Relaxed crystal structures

SrCoRuO5 (C2/c), relaxed in HSE06:
{"group": "C2/c", "cell": {"a": 6.641, "b": 9.202, "c": 7.286, "beta": 112.68}, "sites": [["Sr", "4e", 0, 0.3304, 0.25], ["Co", "4e", 0, 0.6842, 0.25], ["Ru", "4a", 0, 0, 0], ["O", "4e", 0, 0.0647, 0.25], ["O", "8f", 0.0921, 0.194, 0.5969], ["O", "8f", 0.1979, 0.4416, 0.9214]]}

La2CoO4 (Cmce), relaxed in HSE06:
{"group": "Cmce", "cell": {"a": 5.45, "b": 12.47, "c": 5.702}, "sites": [["La", "8f", 0, 0.1375, 0.4822], ["Co", "4a", 0, 0, 0], ["O", "8e", 0.25, 0.4825, 0.25], ["O", "8f", 0, 0.1815, 0.0703]]}

La2CoO4 (P42/ncm), relaxed in HSE06:
{"group": "P4_2/ncm", "origin": 2, "cell": {"a": 5.586, "c": 12.456}, "sites": [["La", "8i", 0.9847, 0.9847, 0.3626], ["Co", "4d", 0, 0, 0], ["O", "4a", 0.75, 0.25, 0], ["O", "4e", 0.25, 0.25, 0.9757], ["O", "8i", 0.05, 0.05, 0.1816]]}

Co3(PO4)2 (P21/c), relaxed in HSE06:
{"group": "P2_1/c", "cell": {"a": 5.049, "b": 8.386, "c": 8.83, "beta": 120.22}, "sites": [["Co", "2a", 0, 0, 0], ["Co", "4e", 0.0222, 0.1401, 0.6144], ["P", "4e", 0.3364, 0.6939, 0.2991], ["O", "4e", 0.1877, 0.6388, 0.7414], ["O", "4e", 0.1872, 0.5798, 0.1408], ["O", "4e", 0.2664, 0.6422, 0.4412], ["O", "4e", 0.317, 0.1956, 0.1295]]}

Sr2CoTeO6 (P21/c), relaxed in HSE06:
{"group": "P2_1/c", "cell": {"a": 5.644, "b": 5.626, "c": 9.715, "beta": 125.38}, "sites": [["Sr", "4e", 0.2539, 0.0206, 0.7502], ["Co", "2a", 0, 0, 0], ["Te", "2d", 0.5, 0, 0.5], ["O", "4e", 0.2045, 0.0074, 0.2615], ["O", "4e", 0.2688, 0.7154, 0.0292], ["O", "4e", 0.3175, 0.2375, 0.0301]]}

La2CoO4 (Cmce), relaxed in PBE0:
{"group": "Cmce", "cell": {"a": 5.449, "b": 12.477, "c": 5.702}, "sites": [["La", "8f", 0, 0.1375, 0.4821], ["Co", "4a", 0, 0, 0], ["O", "8e", 0.25, 0.4826, 0.25], ["O", "8f", 0, 0.1815, 0.0699]]}
